Relaxed structures: P63/mcm Hf5Ge3(10-10) on F-43m ZnSe(110)

1 cell of Hf5Ge3(10-10) on 2 of ZnSe(110), with [0001] along [001]; the film is strained by +2.6% and +0.7% in the plane and −0.8% along its normal. The learned potential PET-MAD placed the film on the substrate, for up to three pairs of terminations. DFT then relaxed up to 6 Å on each side of the interface, with the rest of the substrate held and the rest of the film rigid, and the same atoms of each slab alone.

The interface (12 Ge, 20 Hf, 20 Se and 20 Zn atoms), relaxed in r2SCAN+rVV10:
72
Lattice="0 5.6447 0 -7.9828 0 0 0 0 46.08" pbc="T T F"
Se -3.995 4.357 6.994
Se -0.003 4.357 6.994
Zn -5.992 3.236 7.627
Zn -2 3.236 7.627
Zn -3.991 5.633 9.063
Zn 0.001 5.633 9.063
Se -5.988 1.408 9.164
Se -1.996 1.408 9.164
Se -3.991 4.252 11.119
Se 0 4.252 11.119
Zn -5.986 2.833 11.163
Zn -1.994 2.833 11.163
Zn -3.991 0 13.132
Zn 0 0 13.132
Se -5.987 1.411 13.132
Se -1.996 1.411 13.132
Zn -5.987 2.822 15.128
Zn -1.996 2.822 15.128
Se -3.991 4.234 15.128
Se 0 4.234 15.128
Zn -3.991 0 17.124
Zn 0 0 17.124
Se -5.987 1.411 17.124
Se -1.996 1.411 17.124
Zn -5.987 2.822 19.12
Zn -1.996 2.822 19.12
Se -3.991 4.234 19.12
Se 0 4.234 19.12
Zn -4.01 0.059 21.073
Se -6.021 1.41 21.094
Zn -0.006 5.63 21.111
Se -1.98 1.412 21.159
Se -3.986 4.204 22.964
Zn -5.96 2.753 23.12
Zn -1.957 2.906 23.092
Se -7.929 4.269 23.136
Se -5.691 1.299 25.103
Zn -4.663 4.635 25.241
Zn -0.344 5.298 25.336
Se -2.151 2.466 25.566
Hf -4.324 2.673 27.191
Hf -6.29 5.466 27.293
Hf -1.29 1.168 27.7
Hf -1.275 4.002 27.686
Ge -6.913 2.64 28.086
Ge -3.674 5.414 28.1
Ge -2.859 2.598 29.585
Ge -7.745 5.428 29.641
Hf -5.296 1.21 29.956
Hf -5.289 4.03 29.964
Hf -0.332 2.622 30.592
Hf -2.297 5.439 30.591
Ge -6.189 2.634 32.263
Hf -3.343 2.6 32.264
Ge -4.413 5.427 32.264
Hf -7.257 5.456 32.263
Hf -0.312 2.625 33.975
Hf -2.307 5.43 33.975
Hf -5.299 1.206 34.536
Hf -5.3 4.029 34.545
Ge -2.872 2.612 34.932
Ge -7.728 5.445 34.931
Ge -6.857 2.615 36.424
Ge -3.744 5.44 36.424
Hf -1.311 1.204 36.814
Hf -1.311 4.026 36.807
Hf -4.322 2.618 37.421
Hf -6.283 5.439 37.422
Hf -7.487 2.62 39.012
Hf -3.118 5.442 39.016
Ge -2.263 2.618 39.107
Ge -0.359 5.435 39.108

The strained slab of P63/mcm Hf5Ge3(10-10) alone (12 Ge and 20 Hf atoms), relaxed in r2SCAN+rVV10:
32
Lattice="0 5.6447 0 -7.9828 0 0 0 0 25.6" pbc="T T F"
Hf -4.162 2.602 6.956
Hf -6.447 5.426 6.955
Ge -6.871 2.603 7.261
Ge -3.738 5.426 7.261
Hf -1.313 1.192 7.377
Hf -1.313 4.014 7.379
Ge -2.833 2.602 9.274
Ge -7.775 5.427 9.273
Hf -5.304 1.192 9.498
Hf -5.304 4.014 9.491
Hf -0.241 2.604 10.063
Hf -2.385 5.424 10.063
Ge -6.193 2.618 11.852
Hf -3.346 2.585 11.853
Hf -7.261 5.441 11.852
Ge -4.416 5.412 11.853
Hf -0.316 2.61 13.564
Hf -2.311 5.414 13.564
Hf -5.303 1.19 14.125
Hf -5.304 4.014 14.134
Ge -2.875 2.597 14.521
Ge -7.731 5.429 14.52
Ge -6.861 2.6 16.013
Ge -3.748 5.424 16.013
Hf -1.314 1.188 16.403
Hf -1.314 4.011 16.396
Hf -4.325 2.603 17.01
Hf -6.286 5.423 17.011
Hf -7.491 2.605 18.601
Hf -3.122 5.427 18.605
Ge -2.266 2.603 18.696
Ge -0.363 5.419 18.697

The interface (12 Ge, 20 Hf, 20 Se and 20 Zn atoms), relaxed in r2SCAN+rVV10:
72
Lattice="0 5.6447 0 -7.9828 0 0 0 0 46.08" pbc="T T F"
Se -3.995 4.357 6.891
Se -0.003 4.357 6.891
Zn -5.992 3.236 7.524
Zn -2 3.236 7.524
Zn -3.991 5.633 8.96
Zn 0.001 5.633 8.96
Se -5.988 1.408 9.062
Se -1.996 1.408 9.062
Se -3.991 4.252 11.016
Se 0 4.252 11.016
Zn -5.986 2.833 11.06
Zn -1.994 2.833 11.06
Zn -3.991 0 13.03
Zn 0 0 13.03
Se -5.987 1.411 13.03
Se -1.996 1.411 13.03
Zn -5.987 2.822 15.025
Zn -1.996 2.822 15.025
Se -3.991 4.234 15.025
Se 0 4.234 15.025
Zn -3.991 0 17.021
Zn 0 0 17.021
Se -5.987 1.411 17.021
Se -1.996 1.411 17.021
Zn -5.987 2.822 19.017
Zn -1.996 2.822 19.017
Se -3.991 4.234 19.017
Se 0 4.234 19.017
Zn -3.969 0.027 20.991
Se -6.003 1.381 20.983
Se -1.995 1.442 21.028
Zn -0.036 5.641 21.028
Zn -6.035 2.888 22.862
Se -4.015 4.229 22.947
Zn -2.007 2.846 23.057
Se -0.018 4.265 23.06
Se -1.972 1.32 24.937
Zn -4.007 5.589 24.942
Se -5.867 1.542 24.95
Zn -7.886 5.177 25.371
Ge -3.457 4.42 27.033
Ge -0.395 1.802 27.181
Hf -5.962 3.086 27.264
Hf -5.963 0.287 27.382
Hf -3.013 1.682 27.607
Hf -0.907 4.514 28.068
Ge -4.926 1.715 29.61
Hf -7.774 1.657 29.738
Ge -6.711 4.482 29.657
Hf -3.904 4.54 29.689
Hf -2.797 1.696 31.325
Hf -0.813 4.504 31.402
Hf -5.791 3.1 31.942
Hf -5.793 0.278 31.951
Ge -0.244 1.699 32.33
Ge -3.36 4.506 32.331
Ge -4.235 1.699 33.824
Ge -7.353 4.506 33.825
Hf -1.803 0.278 34.203
Hf -1.802 3.1 34.214
Hf -6.785 1.685 34.776
Hf -4.805 4.515 34.776
Hf -3.773 1.696 36.482
Ge -0.891 1.686 36.499
Hf -7.818 4.507 36.483
Ge -2.717 4.516 36.499
Hf -6.797 1.69 38.248
Hf -4.799 4.512 38.244
Hf -1.809 0.279 38.762
Hf -1.803 3.1 38.753
Ge -4.22 1.692 39.195
Ge -7.374 4.515 39.195

The strained slab of P63/mcm Hf5Ge3(10-10) alone (12 Ge and 20 Hf atoms), relaxed in r2SCAN+rVV10:
32
Lattice="0 5.6447 0 -7.9828 0 0 0 0 25.6" pbc="T T F"
Ge -0.229 1.717 6.699
Ge -3.416 4.539 6.699
Hf -5.814 0.307 7.124
Hf -5.814 3.129 7.13
Hf -2.787 1.717 7.648
Hf -0.859 4.54 7.65
Hf -7.763 1.721 9.405
Ge -4.895 1.713 9.38
Ge -6.732 4.545 9.38
Hf -3.863 4.538 9.406
Hf -2.813 1.716 11.113
Hf -0.831 4.544 11.113
Hf -5.813 0.306 11.673
Hf -5.811 3.129 11.664
Ge -0.264 1.727 12.052
Ge -3.38 4.535 12.053
Ge -4.255 1.727 13.546
Ge -7.373 4.535 13.547
Hf -1.823 0.307 13.925
Hf -1.821 3.129 13.935
Hf -6.805 1.714 14.498
Hf -4.825 4.544 14.498
Hf -3.793 1.725 16.204
Ge -0.911 1.715 16.221
Hf -7.838 4.536 16.205
Ge -2.737 4.545 16.221
Hf -6.817 1.719 17.97
Hf -4.819 4.541 17.966
Hf -1.829 0.308 18.484
Hf -1.823 3.129 18.475
Ge -4.24 1.72 18.917
Ge -7.394 4.544 18.917

The interface (12 Ge, 20 Hf, 20 Se and 20 Zn atoms), relaxed in r2SCAN+rVV10:
72
Lattice="0 5.6447 0 -7.9828 0 0 0 0 46.08" pbc="T T F"
Se -3.995 4.357 7.038
Se -0.003 4.357 7.038
Zn -5.992 3.236 7.671
Zn -2 3.236 7.671
Zn -3.991 5.633 9.107
Zn 0.001 5.633 9.107
Se -5.988 1.408 9.208
Se -1.996 1.408 9.208
Zn -5.986 2.833 11.207
Zn -1.994 2.833 11.207
Se -3.991 4.252 11.163
Se 0 4.252 11.163
Zn -3.991 0 13.176
Zn 0 0 13.176
Se -5.987 1.411 13.176
Se -1.996 1.411 13.176
Zn -5.987 2.822 15.172
Zn -1.996 2.822 15.172
Se -3.991 4.234 15.172
Se 0 4.234 15.172
Zn -3.991 0 17.168
Zn 0 0 17.168
Se -5.987 1.411 17.168
Se -1.996 1.411 17.168
Zn -5.987 2.822 19.163
Zn -1.996 2.822 19.163
Se -3.991 4.234 19.163
Se 0 4.234 19.163
Se -5.952 1.343 21.091
Zn -0.015 0.01 21.158
Se -1.985 1.426 21.163
Zn -3.927 5.578 21.214
Zn -5.829 2.983 22.832
Zn -2.078 2.891 23.107
Se -7.945 4.185 23.123
Se -3.959 4.351 23.29
Se -5.959 1.709 24.942
Se -2.084 1.037 25.008
Zn -7.777 5.635 25.041
Zn -4.309 0.629 26.407
Hf -1.765 0.008 27.348
Hf -6.088 2.877 27.305
Ge -0.814 2.956 27.37
Ge -7.005 5.532 27.429
Hf -2.907 2.812 29.047
Hf -4.881 0.002 29.056
Hf -7.907 1.43 29.566
Hf -7.883 4.245 29.724
Ge -2.337 0.005 30.009
Ge -5.465 2.809 29.98
Ge -6.333 0.055 31.51
Ge -1.481 2.802 31.508
Hf -3.902 1.419 31.892
Hf -3.911 4.239 31.887
Hf -6.901 2.838 32.459
Hf -0.911 5.642 32.456
Hf -5.861 0.025 34.171
Ge -4.793 2.847 34.171
Hf -1.947 2.814 34.172
Ge -3.017 5.64 34.172
Hf -0.957 0.002 35.916
Hf -6.857 2.839 35.915
Hf -3.906 1.42 36.523
Hf -3.908 4.243 36.529
Ge -6.377 0.016 36.76
Ge -1.436 2.825 36.763
Ge -2.361 0.01 38.606
Ge -5.449 2.837 38.607
Hf -7.894 1.421 38.698
Hf -7.899 4.242 38.689
Hf -5.071 0.017 39.116
Hf -2.742 2.83 39.121

The strained slab of P63/mcm Hf5Ge3(10-10) alone (12 Ge and 20 Hf atoms), relaxed in r2SCAN+rVV10:
32
Lattice="0 5.6447 0 -7.9828 0 0 0 0 25.6" pbc="T T F"
Ge -6.948 0.07 6.878
Ge -0.754 2.894 6.878
Hf -1.743 0.071 7.037
Hf -5.958 2.893 7.038
Hf -4.841 0.071 8.58
Hf -2.861 2.892 8.58
Hf -7.842 1.482 9.192
Hf -7.842 4.304 9.194
Ge -2.3 0.072 9.613
Ge -5.401 2.892 9.614
Ge -6.277 0.074 11.073
Ge -1.423 2.889 11.073
Hf -3.851 1.482 11.486
Hf -3.85 4.305 11.478
Hf -0.856 0.06 12.034
Hf -6.846 2.901 12.037
Hf -5.806 0.088 13.749
Ge -2.962 0.059 13.75
Ge -4.738 2.91 13.749
Hf -1.892 2.877 13.75
Hf -0.902 0.065 15.494
Hf -6.802 2.902 15.493
Hf -3.851 1.484 16.101
Hf -3.853 4.306 16.107
Ge -6.322 0.08 16.338
Ge -1.381 2.888 16.341
Ge -2.306 0.073 18.184
Ge -5.393 2.9 18.186
Hf -7.839 1.484 18.276
Hf -7.844 4.305 18.267
Hf -5.015 0.08 18.694
Hf -2.687 2.894 18.699
